Relaxed point defects in TaRu3 (Pm-3m)

Each is one defect in a periodic cell, named by the atoms that it adds and removes. Nearby atoms may have rearranged, and its site needn't be the most stable one. Unless it was free, the lattice is the bulk crystal's, which may come from another functional.

One interstitial H atom (HRu24Ta8), relaxed in r2SCAN with the lattice free:
33
Lattice="7.753 0 0 7.753 7.753 0 7.753 0 7.753" pbc="T T T"
Ru 3.888 1.916 1.933
Ru 7.701 1.916 1.933
H 9.671 1.916 1.933
Ru 5.795 3.858 1.933
Ru 9.671 3.887 1.933
Ru 7.729 5.793 1.933
Ru 11.613 5.793 1.933
Ru 9.671 7.699 1.933
Ru 13.548 7.727 1.933
Ru 5.795 1.916 3.875
Ru 9.671 1.916 3.903
Ta 11.614 3.859 3.875
Ta 15.481 3.859 3.875
Ru 9.671 5.793 3.875
Ru 13.548 5.793 3.868
Ta 11.614 7.727 3.875
Ta 15.481 7.727 3.875
Ru 7.729 1.916 5.809
Ru 11.613 1.916 5.809
Ru 9.671 3.858 5.809
Ru 13.548 3.851 5.809
Ru 11.606 5.793 5.809
Ru 15.489 5.793 5.809
Ru 13.548 7.734 5.809
Ru 17.424 7.727 5.809
Ru 9.671 1.916 7.715
Ru 13.548 1.916 7.744
Ta 11.614 3.859 7.743
Ta 15.481 3.859 7.743
Ru 17.424 5.793 7.744
Ta 15.481 7.727 7.743
Ta 19.367 7.727 7.743
Ru 13.548 5.793 7.751
